Relaxed structures: Pm-3m CsHgF3(110) on Pm-3m SrTiO3(110)

3 cells of CsHgF3(110) on 4 of SrTiO3(110), with [1-11] along [001]; the film is strained by −1.5% and −1.5% in the plane and +1.8% along its normal. The learned potential PET-MAD placed the film on the substrate, for up to three pairs of terminations. DFT then relaxed up to 6 Å on each side of the interface, with the rest of the substrate held and the rest of the film rigid, and the same atoms of each slab alone.

The interface (21 Cs, 63 F, 21 Hg, 84 O, 28 Sr and 28 Ti atoms), relaxed in r2SCAN+rVV10:
245
Lattice="7.804 0 0 0 11.0365 0 0 0 56" pbc="T T F"
O 1.954 4.438 6.993
O 5.856 4.438 6.993
O 1.954 9.956 6.993
O 5.856 9.956 6.993
O 0.002 2.602 7.899
O 3.904 2.602 7.899
O 0.002 8.12 7.899
O 3.904 8.12 7.899
Ti 1.952 3.034 8.022
Ti 5.854 3.034 8.022
Ti 1.952 8.552 8.022
Ti 5.854 8.552 8.022
Sr 0.002 0.075 8.075
Sr 3.904 0.075 8.075
Sr 0.002 5.593 8.075
Sr 3.904 5.593 8.075
O 1.952 1.203 9.312
O 5.854 1.203 9.312
O 1.952 6.721 9.312
O 5.854 6.721 9.312
O 1.951 3.964 9.572
O 5.853 3.964 9.572
O 1.951 9.482 9.572
O 5.853 9.482 9.572
Ti 1.953 0.065 10.799
Ti 5.855 0.065 10.799
Sr 0.001 2.793 10.845
Sr 3.903 2.793 10.845
O 0 5.502 10.807
O 3.902 5.502 10.807
Ti 1.953 5.583 10.799
Ti 5.855 5.583 10.799
Sr 0.001 8.312 10.845
Sr 3.903 8.312 10.845
O 0 11.02 10.807
O 3.902 11.02 10.807
O 1.951 1.38 12.192
O 5.853 1.38 12.192
O 1.951 4.139 12.192
O 5.853 4.139 12.192
O 1.951 6.898 12.192
O 5.853 6.898 12.192
O 1.951 9.657 12.192
O 5.853 9.657 12.192
Sr 0 0 13.572
Sr 3.902 0 13.572
O 0 2.759 13.572
Ti 1.951 2.759 13.572
O 3.902 2.759 13.572
Ti 5.853 2.759 13.572
Sr 0 5.518 13.572
Sr 3.902 5.518 13.572
O 0 8.277 13.572
Ti 1.951 8.277 13.572
O 3.902 8.277 13.572
Ti 5.853 8.277 13.572
O 1.951 1.38 14.951
O 5.853 1.38 14.951
O 1.951 4.139 14.951
O 5.853 4.139 14.951
O 1.951 6.898 14.951
O 5.853 6.898 14.951
O 1.951 9.657 14.951
O 5.853 9.657 14.951
O 0 0 16.331
Ti 1.951 0 16.331
O 3.902 0 16.331
Ti 5.853 0 16.331
Sr 0 2.759 16.331
Sr 3.902 2.759 16.331
O 0 5.518 16.331
Ti 1.951 5.518 16.331
O 3.902 5.518 16.331
Ti 5.853 5.518 16.331
Sr 0 8.277 16.331
Sr 3.902 8.277 16.331
O 1.951 1.38 17.71
O 5.853 1.38 17.71
O 1.951 4.139 17.71
O 5.853 4.139 17.71
O 1.951 6.898 17.71
O 5.853 6.898 17.71
O 1.951 9.657 17.71
O 5.853 9.657 17.71
Sr 0 0 19.09
Sr 3.902 0 19.09
O 0 2.759 19.09
Ti 1.951 2.759 19.09
O 3.902 2.759 19.09
Ti 5.853 2.759 19.09
Sr 0 5.518 19.09
Sr 3.902 5.518 19.09
O 0 8.277 19.09
Ti 1.951 8.277 19.09
O 3.902 8.277 19.09
Ti 5.853 8.277 19.09
O 5.891 4.167 20.415
O 1.926 9.663 20.435
O 5.875 9.66 20.439
O 1.961 1.38 20.512
O 5.833 1.393 20.48
O 1.924 4.111 20.46
O 1.995 6.883 20.462
O 5.819 6.922 20.544
Ti 5.825 0.065 21.824
Sr 0.018 2.742 21.823
O 3.92 5.373 21.844
O 0.005 5.595 21.842
Sr 0.008 8.275 21.806
Sr 3.847 8.267 21.834
O 3.889 10.964 21.826
O 7.801 0.019 21.858
Sr 3.897 2.763 21.874
Ti 5.83 5.481 21.859
Ti 1.941 5.559 21.853
Ti 1.94 11.024 21.853
O 6.029 3.966 23.066
O 1.903 9.548 23.107
O 5.799 1.235 23.249
O 1.818 4.031 23.237
O 2.059 6.79 23.199
O 5.851 9.571 23.178
O 2.019 1.24 23.385
O 5.745 6.691 23.448
O 7.763 8.085 24.428
O 3.925 2.873 24.48
Sr 0.064 5.532 24.545
Ti 5.786 8.333 24.469
Sr 7.713 11.014 24.532
Sr 3.862 0 24.59
Ti 1.931 2.804 24.608
Ti 5.841 2.928 24.64
O 3.892 8.337 24.602
O 0.057 2.479 24.697
Sr 3.818 5.55 24.73
Ti 1.857 8.424 24.657
O 5.978 4.318 25.682
O 1.74 9.783 25.77
F 5.665 1.315 25.939
F 1.825 6.877 25.856
O 1.828 4.174 25.96
O 6.05 9.412 26.006
F 2.552 1.455 26.241
F 4.231 6.315 26.914
Hg 7.167 8.602 27.5
Hg 4.184 1.366 27.824
Hg 2.249 4.942 27.751
Cs 0.166 1.271 28.064
Cs 3.256 8.683 28.119
F 0.527 7.049 28.315
Cs 6.14 5.106 28.395
F 5.459 10.738 28.419
F 2.747 0.695 29.437
F 5.337 2.487 29.368
F 0.452 9.647 29.372
F 0.63 3.74 29.599
F 2.887 5.635 29.57
F 5.656 7.713 29.674
Hg 6.953 3.086 31.146
Hg 1.74 10.468 31.097
Cs 0.455 6.826 31.25
Hg 4.355 6.776 31.17
F 3 8.618 31.233
Cs 5.674 10.395 31.244
F 0.326 1.177 31.257
Cs 3.024 3.08 31.326
F 5.61 4.879 31.37
F 3.084 0.358 32.789
F 5.685 2.197 32.789
F 0.482 4.036 32.789
F 3.084 5.876 32.789
F 5.685 7.715 32.789
F 0.482 9.555 32.789
Cs 0.482 1.277 34.435
Hg 4.384 1.277 34.435
F 3.084 3.117 34.435
Hg 1.783 4.956 34.435
Cs 5.685 4.956 34.435
F 0.482 6.795 34.435
Cs 3.084 8.635 34.435
Hg 6.986 8.635 34.435
F 5.685 10.474 34.435
F 3.084 0.358 36.08
F 5.685 2.197 36.08
F 0.482 4.036 36.08
F 3.084 5.876 36.08
F 5.685 7.715 36.08
F 0.482 9.555 36.08
F 0.482 1.277 37.726
Cs 3.084 3.117 37.726
Hg 6.986 3.117 37.726
F 5.685 4.956 37.726
Cs 0.482 6.795 37.726
Hg 4.384 6.795 37.726
F 3.084 8.635 37.726
Hg 1.783 10.474 37.726
Cs 5.685 10.474 37.726
F 3.084 0.358 39.371
F 5.685 2.197 39.371
F 0.482 4.036 39.371
F 3.084 5.876 39.371
F 5.685 7.715 39.371
F 0.482 9.555 39.371
Cs 0.482 1.277 41.017
Hg 4.384 1.277 41.017
F 3.084 3.117 41.017
Hg 1.783 4.956 41.017
Cs 5.685 4.956 41.017
F 0.482 6.795 41.017
Cs 3.084 8.635 41.017
Hg 6.986 8.635 41.017
F 5.685 10.474 41.017
F 3.084 0.358 42.662
F 5.685 2.197 42.662
F 0.482 4.036 42.662
F 3.084 5.876 42.662
F 5.685 7.715 42.662
F 0.482 9.555 42.662
F 0.561 1.33 44.305
Cs 3.097 3.124 44.306
Hg 7.021 3.138 44.299
F 5.764 5.008 44.305
Cs 0.496 6.802 44.306
Hg 4.419 6.817 44.299
F 3.162 8.687 44.305
Hg 1.818 10.496 44.299
Cs 5.698 10.481 44.306
F 5.662 2.185 45.788
F 3.06 5.864 45.788
F 0.459 9.543 45.788
F 3.063 0.345 46.136
F 0.462 4.024 46.136
F 5.665 7.702 46.136
Cs 0.334 1.176 47.521
F 2.765 2.893 47.541
Cs 5.536 4.855 47.521
F 0.164 6.572 47.541
Cs 2.935 8.534 47.521
F 5.367 10.251 47.541
Hg 4.375 1.272 47.605
Hg 1.774 4.951 47.605
Hg 6.977 8.63 47.605
F 5.743 2.244 48.853
F 3.141 5.922 48.853
F 0.54 9.601 48.853

The strained slab of Pm-3m CsHgF3(110) alone (21 Cs, 63 F and 21 Hg atoms), relaxed in r2SCAN+rVV10:
105
Lattice="7.804 0 0 0 11.0365 0 0 0 35.84" pbc="T T F"
F 6.179 1.284 6.815
F 3.589 4.969 6.82
F 0.98 8.639 6.816
Cs 0.776 0.222 8.134
Hg 4.82 0.325 8.068
Cs 5.989 3.903 8.13
Hg 2.226 4.002 8.068
Cs 3.388 7.586 8.131
Hg 7.426 7.678 8.069
F 3.213 1.949 8.152
F 0.625 5.625 8.163
F 5.832 9.315 8.178
F 0.893 3.057 9.515
F 6.091 6.731 9.502
F 3.484 10.418 9.507
F 6.092 1.229 9.878
F 3.499 4.902 9.879
F 0.898 8.577 9.88
Cs 3.537 2.176 11.35
Hg 7.465 2.192 11.345
Hg 4.866 5.871 11.346
Hg 2.264 9.549 11.346
F 0.997 0.376 11.354
F 6.204 4.059 11.355
Cs 0.941 5.85 11.352
F 3.606 7.739 11.351
Cs 6.143 9.535 11.352
F 6.128 1.243 12.984
F 0.925 3.082 12.984
F 3.527 4.922 12.984
F 6.128 6.761 12.984
F 0.925 8.6 12.984
F 3.527 10.44 12.984
Cs 0.925 0.323 14.629
Hg 4.827 0.323 14.629
F 3.527 2.163 14.629
Hg 2.226 4.002 14.629
Cs 6.128 4.002 14.629
F 0.925 5.841 14.629
Cs 3.527 7.681 14.629
Hg 7.429 7.681 14.629
F 6.128 9.52 14.629
F 6.128 1.243 16.274
F 0.925 3.082 16.274
F 3.527 4.922 16.274
F 6.128 6.761 16.274
F 0.925 8.6 16.274
F 3.527 10.44 16.274
F 0.925 0.323 17.92
Cs 3.527 2.163 17.92
Hg 7.429 2.163 17.92
F 6.128 4.002 17.92
Cs 0.925 5.841 17.92
Hg 4.827 5.841 17.92
F 3.527 7.681 17.92
Hg 2.226 9.52 17.92
Cs 6.128 9.52 17.92
F 6.128 1.243 19.565
F 0.925 3.082 19.565
F 3.527 4.922 19.565
F 6.128 6.761 19.565
F 0.925 8.6 19.565
F 3.527 10.44 19.565
Cs 0.925 0.323 21.211
Hg 4.827 0.323 21.211
F 3.527 2.163 21.211
Hg 2.226 4.002 21.211
Cs 6.128 4.002 21.211
F 0.925 5.841 21.211
Cs 3.527 7.681 21.211
Hg 7.429 7.681 21.211
F 6.128 9.52 21.211
F 6.128 1.243 22.856
F 0.925 3.082 22.856
F 3.527 4.922 22.856
F 6.128 6.761 22.856
F 0.925 8.6 22.856
F 3.527 10.44 22.856
F 1.004 0.375 24.499
Cs 3.54 2.169 24.5
Hg 7.464 2.184 24.493
F 6.207 4.054 24.499
Cs 0.939 5.848 24.5
Hg 4.862 5.863 24.493
F 3.606 7.733 24.499
Hg 2.261 9.542 24.493
Cs 6.141 9.527 24.5
F 6.105 1.231 25.982
F 3.503 4.91 25.982
F 0.902 8.589 25.982
F 0.905 3.069 26.33
F 6.108 6.748 26.33
F 3.507 10.427 26.33
Cs 0.777 0.222 27.716
F 3.208 1.939 27.736
Cs 5.979 3.901 27.716
F 0.607 5.618 27.736
Cs 3.378 7.58 27.716
F 5.81 9.297 27.736
Hg 4.819 0.318 27.799
Hg 2.217 3.997 27.799
Hg 7.42 7.675 27.799
F 6.186 1.29 29.047
F 3.584 4.968 29.047
F 0.983 8.647 29.047
